Relaxed structures from a DFT study of an O vacancy in a stack of amorphous Al2O3 between TiN(001) electrodes with 5.2 more O per nm²

They can include metastable forms and reference structures, such as a clean host or a free molecule. Learned potentials proposed many of the starting structures, and made any amorphous part.

A periodic cell (Al68N65O113Ti65), relaxed in HSE06:
311
Lattice="10.79 0 0 0 10.79 0 0.1492 -0.0123 27.499" pbc="T T T"
N 0.101 4.627 0.13
Ti 2.255 5.046 0.101
N 4.263 5.473 0.095
Ti 6.224 5.947 0.082
Ti 10.611 6.837 0.147
Ti 8.046 8.534 0.137
N 0.947 0.549 0.153
N 5.11 1.318 0.186
N 9.266 2.174 0.162
N 2.625 2.98 0.167
N 6.754 3.815 0.197
Ti 8.783 4.094 0.158
N 8.415 6.341 0.217
N 1.767 7.167 0.239
N 5.878 7.947 0.212
N 10.074 8.825 0.215
N 3.442 9.614 0.207
N 7.578 10.447 0.16
N 9.665 0.099 2.188
N 3.032 0.916 2.212
Ti 5.121 1.359 2.23
N 7.175 1.737 2.211
N 0.54 2.579 2.173
N 4.679 3.395 2.218
N 8.829 4.227 2.17
Ti 0.149 4.609 2.245
N 2.2 5.056 2.196
N 6.326 5.901 2.171
Ti 8.379 6.35 2.24
N 10.504 6.736 2.196
N 3.846 7.552 2.226
N 7.996 8.403 2.189
N 1.376 9.241 2.216
N 5.509 10.041 2.221
Ti 0.925 0.514 2.254
Ti 9.239 2.1 2.271
Ti 2.675 2.952 2.252
Ti 6.682 3.808 2.251
Ti 4.285 5.44 2.279
Ti 1.842 7.192 2.292
Ti 5.838 7.956 2.254
Ti 10.124 8.889 2.284
Ti 3.408 9.66 2.252
Ti 7.613 10.463 2.273
Ti 9.662 0.12 4.322
N 0.96 0.505 4.331
N 5.101 1.323 4.325
Ti 7.165 1.723 4.343
N 9.26 2.157 4.331
Ti 0.554 2.624 4.345
N 2.612 2.989 4.324
N 6.761 3.81 4.342
Ti 8.878 4.224 4.311
N 0.126 4.652 4.325
Ti 2.155 5.084 4.311
Ti 6.363 5.895 4.306
N 8.423 6.311 4.329
Ti 10.485 6.678 4.3
N 1.777 7.143 4.349
N 5.936 7.972 4.333
Ti 7.981 8.406 4.307
N 10.079 8.804 4.35
Ti 1.384 9.192 4.333
N 3.441 9.622 4.334
Ti 5.509 10.047 4.349
N 7.593 10.469 4.343
Ti 3.057 0.879 4.355
Ti 4.669 3.379 4.375
N 4.268 5.479 4.357
Ti 3.871 7.587 4.372
Ti 0.918 0.454 6.42
Ti 5.137 1.351 6.407
Ti 9.255 2.118 6.408
Ti 2.635 2.971 6.403
Ti 6.743 3.851 6.443
Ti 0.124 4.681 6.388
Ti 8.44 6.365 6.407
N 10.491 6.727 6.435
Ti 1.75 7.158 6.437
Ti 5.94 7.938 6.398
Ti 3.405 9.642 6.403
Ti 7.661 10.418 6.411
N 9.676 0.079 6.461
N 3.031 0.905 6.477
N 7.193 1.729 6.468
N 0.544 2.578 6.472
N 4.689 3.391 6.501
N 8.854 4.239 6.467
N 2.186 5.061 6.474
Ti 4.283 5.446 6.457
N 6.362 5.904 6.472
N 3.863 7.555 6.49
N 8.008 8.389 6.476
Ti 10.099 8.812 6.452
N 1.369 9.211 6.471
N 5.526 10.034 6.456
N 9.28 2.153 8.447
N 0.996 0.494 8.457
N 5.101 1.323 8.461
N 2.624 2.967 8.482
N 6.786 3.807 8.474
N 0.108 4.682 8.539
N 4.287 5.48 8.492
N 8.411 6.343 8.475
N 1.749 7.129 8.454
N 5.966 7.959 8.485
N 10.068 8.807 8.504
N 3.447 9.613 8.47
N 7.621 10.459 8.507
Ti 7.206 1.669 8.636
Ti 0.58 2.587 8.645
Ti 4.609 3.313 8.622
Ti 8.906 4.2 8.615
Ti 3.909 7.605 8.621
Ti 3.026 0.855 8.654
Ti 2.111 5.109 8.71
Ti 6.452 5.949 8.665
Ti 5.512 10.032 8.697
Ti 7.953 8.461 8.832
Ti 1.386 9.162 8.786
Ti 9.754 0.11 8.858
Ti 10.387 6.76 8.938
O 7.161 1.918 10.423
O 6.266 5.584 10.45
O 9.988 0.167 10.528
O 4.815 3.591 10.478
O 8.636 4.116 10.502
O 2.469 5.171 10.479
O 3.905 7.303 10.486
O 1.559 8.975 10.482
O 5.496 9.962 10.502
O 3.09 0.917 10.571
O 0.559 2.626 10.561
Al 4.382 5.515 10.701
O 10.093 6.916 10.651
Al 6.747 3.766 10.752
O 7.867 8.538 10.767
Al 9.985 3.449 11.456
Al 2.639 8.086 11.52
Al 1.953 1.904 11.594
Al 4.367 0.149 11.688
Al 9.231 7.981 11.796
Al 6.824 9.646 11.893
Al 7.316 1.482 12.187
O 2.648 3.377 12.245
Al 1.887 5 12.228
O 3.588 9.375 12.314
Al 10.083 0.081 12.355
O 9.088 2.252 12.428
O 6.384 3.107 12.447
O 0.136 4.552 12.438
O 8.254 10.674 12.357
O 5.971 0.322 12.504
O 4.473 5.244 12.46
O 1.975 6.796 12.522
O 10.428 9.094 12.515
Al 4.496 3.33 12.608
O 1.01 0.886 12.668
O 4.02 1.497 12.884
O 6.065 8.572 13.212
O 8.636 7.761 13.5
Al 4.401 8.755 13.745
Al 10.421 8.324 14.132
O 10.034 0.546 14.24
Al 9.311 2.449 14.179
Al 4.843 5.632 14.219
O 8.972 4.239 14.32
Al 10.783 4.639 14.306
O 1.899 4.947 14.252
O 3.854 7.175 14.348
O 4.4 3.865 14.442
Al 1.978 6.844 14.402
O 1.479 8.606 14.434
Al 0.97 1.216 14.475
O 6.573 6.112 14.487
O 10.737 6.543 14.455
Al 7.137 7.953 14.498
Al 4.075 1.039 14.601
O 0.198 2.825 14.609
O 2.584 1.922 14.857
O 3.868 10.051 14.884
O 8.017 1.608 15.043
Al 2.762 3.63 15.085
Al 7.843 5.151 15.265
O 7.425 9.689 15.325
Al 8.843 10.709 15.381
Al 2.319 9.521 15.641
O 9.894 9.085 15.658
O 1.348 0.139 15.935
O 5.19 1.509 15.899
Al 6.746 2.284 15.97
O 1.614 6.774 16.211
O 6.178 7.924 16.24
O 6.985 3.983 16.267
O 8.738 6.343 16.296
Al 10.608 6.432 16.269
O 10.715 4.702 16.385
O 4.422 5.564 16.45
O 2.356 3.677 16.866
Al 6.966 9.336 16.998
O 8.911 0.104 17.241
Al 5.513 6.644 17.188
O 2.838 8.827 17.233
Al 9.856 9.242 17.407
Al 0.658 3.596 17.469
O 10.873 1.929 17.57
Al 1.382 0.668 17.674
O 6.885 1.93 17.726
Al 3.599 4.636 17.683
O 3.294 0.94 17.84
Al 5.078 1.481 17.813
Al 1.87 7.359 17.809
O 10.64 7.475 17.839
Al 8.308 6.708 17.967
O 8.25 8.5 17.99
O 5.717 10.16 18.004
Al 6.894 3.816 18.144
O 6.795 5.823 18.124
O 4.828 3.415 18.225
Al 4.218 9.199 18.246
O 0.507 9.914 18.152
Al 9.139 1.629 18.264
O 8.761 3.433 18.345
O 2.515 5.822 18.529
O 4.775 7.537 18.545
O 0.446 3.894 19.312
O 9.286 6.074 19.367
O 1.543 0.726 19.581
Al 3.267 1.057 19.647
Al 9.507 4.318 19.64
O 1.548 7.792 19.629
O 5.074 1.282 19.727
Al 10.571 7.305 19.749
Al 1.081 9.783 19.837
O 3.794 9.911 19.814
O 6.663 3.837 19.909
O 9.303 1.183 20.041
O 4.413 5.317 20.091
Al 4.893 3.505 20.214
Al 5.328 6.921 20.189
Al 5.687 10.371 20.248
O 3.132 2.787 20.318
Al 2.853 6.26 20.25
O 6.242 8.585 20.426
O 10.216 9.097 20.395
Al 1.572 3.499 20.673
O 3.811 7.515 21.147
Al 8.855 10.468 21.052
O 7.148 0.262 21.206
O 8.96 3.793 21.247
O 1.802 5.183 21.221
O 6.703 6.269 21.241
O 1.823 9.836 21.447
Al 7.063 4.453 21.522
O 10.557 6.829 21.584
Al 9.741 2.128 21.689
Al 3.499 9.204 21.668
Al 7.055 7.911 21.827
O 4.947 10.205 21.944
O 0.635 2.748 21.992
O 5.54 3.503 22.031
O 8.502 8.844 22.065
O 10.084 0.328 22.238
Al 10.175 8.414 22.177
Al 0.835 5.801 22.552
Al 6.105 0.472 22.709
Al 0.904 10.527 22.811
O 7.584 4.937 23.259
O 8.964 2.342 23.402
O 0.453 8.923 23.422
O 1.863 1.003 23.539
O 4.812 1.44 23.498
O 2.002 6.666 23.523
O 6.537 7.742 23.525
O 3.175 9.447 23.53
Al 4.612 3.368 23.614
O 2.829 3.737 23.594
O 10.699 4.76 23.647
Al 1.405 2.723 23.749
Al 9.002 4.067 23.847
O 4.763 5.308 23.826
O 7.353 10.624 23.837
Al 6.318 6.005 24.025
Al 3.479 0.359 24.081
Al 2.137 8.254 24.377
Al 3.163 5.643 24.477
Al 8.498 1.03 24.564
Al 6.99 9.048 24.698
O 0.637 2.93 25.407
O 3.543 7.288 25.42
O 9.713 0.24 25.524
O 4.878 3.349 25.465
O 9.1 4.518 25.587
Al 0.253 4.798 25.56
O 5.668 9.69 25.633
O 3.288 0.784 25.726
O 7.429 1.842 25.662
O 2.043 5.115 25.735
O 6.873 6.002 25.67
O 8.217 8.214 25.66
O 1.539 9.128 25.744
Al 8.639 6.415 25.843
O 10.455 6.557 25.757
Ti 4.86 3.368 27.175
Ti 3.891 7.511 27.222
Ti 9.834 0.136 27.292
Ti 3.199 0.917 27.433
Ti 7.295 1.692 27.398
Ti 0.704 2.527 27.354
Ti 5.588 9.951 27.387
Ti 1.519 9.263 27.453

A periodic cell (Al68N65O113Ti65), relaxed in HSE06:
311
Lattice="10.79 0 0 0 10.79 0 0.1492 -0.0123 27.499" pbc="T T T"
N 0.965 0.541 0.147
Ti 8.827 4.172 0.065
N 0.166 4.609 0.126
Ti 2.286 5.026 0.089
N 4.316 5.461 0.127
Ti 10.582 6.846 0.125
Ti 8.038 8.478 0.107
N 5.146 1.325 0.174
N 9.302 2.187 0.152
N 2.662 2.985 0.163
N 6.808 3.836 0.158
N 8.468 6.366 0.159
N 5.933 7.952 0.217
N 10.112 8.831 0.21
N 3.479 9.621 0.228
N 7.617 10.468 0.185
N 1.819 7.15 0.265
N 8.87 4.245 2.145
N 9.699 0.105 2.181
Ti 0.938 0.537 2.246
N 3.068 0.922 2.217
Ti 5.167 1.372 2.231
N 7.209 1.751 2.204
Ti 9.272 2.101 2.243
N 0.578 2.581 2.185
Ti 2.711 2.969 2.249
N 4.727 3.396 2.215
Ti 6.732 3.829 2.24
Ti 0.181 4.585 2.24
N 2.241 5.053 2.192
N 6.379 5.904 2.162
Ti 8.42 6.359 2.24
N 10.536 6.736 2.205
N 3.887 7.553 2.226
N 8.031 8.404 2.198
N 1.41 9.241 2.22
N 5.545 10.047 2.226
Ti 4.338 5.441 2.257
Ti 1.883 7.158 2.273
Ti 5.889 7.945 2.254
Ti 10.153 8.905 2.282
Ti 3.442 9.663 2.26
Ti 7.662 10.472 2.258
Ti 9.703 0.117 4.328
N 0.993 0.505 4.33
N 5.136 1.332 4.321
Ti 7.198 1.748 4.341
N 9.293 2.166 4.321
Ti 0.583 2.624 4.345
N 2.644 2.991 4.326
N 6.8 3.817 4.329
Ti 8.918 4.247 4.31
N 0.161 4.657 4.32
Ti 2.181 5.089 4.315
N 4.306 5.481 4.347
Ti 6.415 5.887 4.319
N 8.456 6.315 4.326
Ti 10.506 6.683 4.299
N 1.811 7.147 4.348
N 5.972 7.974 4.333
Ti 8.014 8.393 4.308
N 10.111 8.807 4.347
Ti 1.427 9.193 4.335
N 3.475 9.625 4.335
Ti 5.527 10.065 4.344
N 7.625 10.475 4.341
Ti 3.088 0.874 4.354
Ti 4.707 3.374 4.368
Ti 3.911 7.601 4.369
Ti 0.939 0.474 6.42
Ti 5.173 1.346 6.4
Ti 9.28 2.11 6.407
Ti 2.669 2.994 6.404
Ti 6.768 3.858 6.432
Ti 0.162 4.671 6.391
Ti 8.469 6.38 6.405
N 10.521 6.73 6.432
Ti 1.785 7.146 6.442
Ti 5.968 7.948 6.401
Ti 3.433 9.632 6.4
Ti 7.696 10.42 6.412
N 9.706 0.084 6.468
N 3.062 0.912 6.474
N 7.222 1.734 6.466
N 0.573 2.583 6.474
N 4.72 3.397 6.494
N 8.882 4.244 6.463
N 2.215 5.065 6.475
Ti 4.304 5.463 6.456
N 6.394 5.909 6.474
N 3.89 7.559 6.493
N 8.04 8.393 6.477
Ti 10.129 8.828 6.452
N 1.397 9.216 6.469
N 5.556 10.039 6.453
N 9.309 2.161 8.447
N 1.023 0.502 8.463
N 5.129 1.326 8.461
N 2.648 2.972 8.477
N 6.814 3.815 8.461
N 0.135 4.684 8.539
N 4.308 5.49 8.489
N 8.438 6.348 8.479
N 1.779 7.131 8.454
N 5.99 7.965 8.484
N 10.092 8.811 8.509
N 3.474 9.617 8.474
N 7.644 10.463 8.512
Ti 7.234 1.681 8.643
Ti 4.647 3.313 8.626
Ti 8.923 4.211 8.623
Ti 3.935 7.611 8.639
Ti 3.054 0.861 8.665
Ti 0.605 2.587 8.662
Ti 2.141 5.117 8.726
Ti 6.476 5.943 8.666
Ti 5.533 10.044 8.716
Ti 7.98 8.46 8.85
Ti 1.415 9.171 8.792
Ti 9.78 0.109 8.87
Ti 10.407 6.769 8.948
O 7.182 1.935 10.419
O 4.843 3.603 10.446
O 10.011 0.172 10.534
O 8.653 4.124 10.502
O 2.484 5.173 10.482
O 6.286 5.588 10.452
O 3.92 7.305 10.492
O 1.586 8.971 10.482
O 5.495 9.946 10.5
O 3.11 0.922 10.579
O 0.572 2.628 10.559
Al 4.399 5.512 10.713
O 10.101 6.923 10.652
Al 6.759 3.774 10.777
O 7.874 8.533 10.76
Al 9.998 3.453 11.475
Al 2.651 8.084 11.547
Al 1.968 1.906 11.608
Al 4.363 0.149 11.723
Al 9.234 7.982 11.812
Al 6.826 9.641 11.912
Al 7.326 1.481 12.191
O 2.681 3.376 12.223
Al 1.911 4.992 12.268
O 3.595 9.375 12.333
O 8.258 10.672 12.334
Al 10.086 0.082 12.378
O 9.082 2.255 12.42
O 6.374 3.102 12.447
O 0.16 4.548 12.444
O 5.978 0.336 12.47
O 4.478 5.235 12.461
O 1.984 6.788 12.525
O 10.43 9.096 12.512
O 1.016 0.897 12.674
Al 4.494 3.32 12.679
O 4.015 1.481 12.936
O 6.049 8.583 13.216
O 8.614 7.78 13.49
Al 4.391 8.763 13.789
Al 10.413 8.341 14.144
O 10.021 0.55 14.233
Al 9.286 2.451 14.182
Al 4.84 5.649 14.218
O 8.949 4.243 14.298
Al 10.775 4.636 14.33
O 1.913 4.948 14.278
O 10.714 6.546 14.423
Al 1.952 6.851 14.421
O 3.838 7.172 14.355
O 1.47 8.619 14.408
Al 0.967 1.255 14.48
O 4.414 3.889 14.468
O 6.561 6.112 14.473
Al 7.123 7.958 14.508
O 0.165 2.831 14.591
Al 4.022 1.05 14.666
O 2.57 2.007 14.888
O 3.836 10.057 14.909
O 7.992 1.601 15.025
Al 2.805 3.7 15.215
Al 7.818 5.139 15.261
O 7.406 9.699 15.318
Al 8.847 10.701 15.404
O 9.872 9.095 15.663
Al 2.272 9.517 15.658
O 1.349 0.175 15.894
O 5.183 1.503 15.921
Al 6.743 2.269 15.989
Al 10.55 6.445 16.246
O 1.54 6.827 16.205
O 6.099 7.938 16.184
O 6.967 3.971 16.262
O 8.694 6.336 16.274
O 10.707 4.708 16.351
O 4.392 5.544 16.513
O 2.354 3.719 16.969
Al 6.895 9.331 16.973
O 8.912 0.117 17.245
Al 5.507 6.648 17.181
O 2.791 8.805 17.227
Al 0.629 3.629 17.496
Al 9.807 9.23 17.452
Al 1.342 0.681 17.648
O 10.838 1.957 17.564
O 6.913 1.916 17.742
O 3.264 0.922 17.826
Al 5.065 1.464 17.828
Al 3.597 4.698 17.841
Al 1.681 7.416 17.83
O 10.499 7.46 17.797
O 8.156 8.507 17.943
Al 8.35 6.734 17.977
O 0.558 9.875 18.036
O 5.658 10.168 17.993
Al 6.877 3.843 18.144
O 6.808 5.841 18.114
O 4.831 3.368 18.209
Al 4.157 9.191 18.229
Al 9.065 1.655 18.273
O 8.735 3.495 18.363
O 2.383 5.897 18.506
O 4.763 7.549 18.521
O 0.398 3.933 19.323
O 9.23 6.136 19.477
O 1.474 0.707 19.558
Al 3.202 1.032 19.623
O 5.023 1.262 19.741
Al 9.47 4.369 19.68
O 1.379 7.809 19.661
Al 0.928 9.783 19.788
O 3.731 9.893 19.806
O 6.614 3.828 19.905
O 4.31 5.282 19.896
O 9.222 1.202 20.034
Al 10.407 7.425 20.024
O 9.988 9.202 20.099
Al 4.85 3.43 20.172
Al 2.739 6.281 20.2
Al 5.256 6.897 20.156
Al 5.635 10.324 20.24
O 3.07 2.772 20.259
O 6.178 8.538 20.418
Al 1.524 3.489 20.662
Al 8.835 10.323 21.026
O 3.724 7.483 21.103
O 7.101 0.163 21.195
O 1.789 5.174 21.232
O 8.904 3.813 21.279
O 6.553 6.224 21.302
O 1.674 9.776 21.418
Al 6.976 4.41 21.527
Al 9.649 2.091 21.633
Al 3.388 9.188 21.61
O 10.532 6.869 21.766
Al 6.975 7.883 21.831
O 0.558 2.689 21.913
O 4.864 10.156 21.931
O 5.429 3.474 21.983
O 8.49 8.713 22.06
O 9.921 0.325 22.239
Al 0.88 5.794 22.582
Al 6.031 0.427 22.676
Al 0.689 10.452 22.726
Al 9.671 7.815 23.078
O 7.46 4.79 23.266
O 8.982 2.359 23.411
O 1.673 0.912 23.526
O 4.731 1.392 23.471
O 2.773 3.556 23.495
O 6.403 7.765 23.531
O 0.256 8.914 23.515
O 3.054 9.427 23.486
Al 4.521 3.326 23.567
O 10.83 4.628 23.645
O 2.005 6.713 23.605
Al 1.296 2.679 23.655
Al 9.015 4.109 23.773
O 4.722 5.282 23.833
O 7.296 10.629 23.825
Al 3.333 0.358 24.012
Al 6.304 5.985 23.98
Al 1.826 8.379 24.221
Al 8.495 1.018 24.498
Al 3.25 5.837 24.579
Al 6.903 9.069 24.673
O 0.684 2.884 25.445
Al 8.792 6.608 25.387
O 9.697 0.237 25.518
O 4.875 3.324 25.451
O 9.191 4.529 25.546
Al 0.324 4.77 25.528
O 6.946 6.056 25.62
O 3.808 7.248 25.562
O 3.25 0.761 25.695
O 7.453 1.817 25.657
O 2.131 5.091 25.725
O 8.175 8.37 25.7
O 5.646 9.732 25.673
O 10.623 6.556 25.789
O 1.606 9.056 25.779
Ti 4.889 3.372 27.145
Ti 9.853 0.108 27.263
Ti 0.738 2.523 27.296
Ti 3.994 7.521 27.288
Ti 3.228 0.91 27.394
Ti 7.334 1.717 27.375
Ti 5.637 9.997 27.403
Ti 6.521 5.926 27.466
Ti 1.571 9.251 27.473
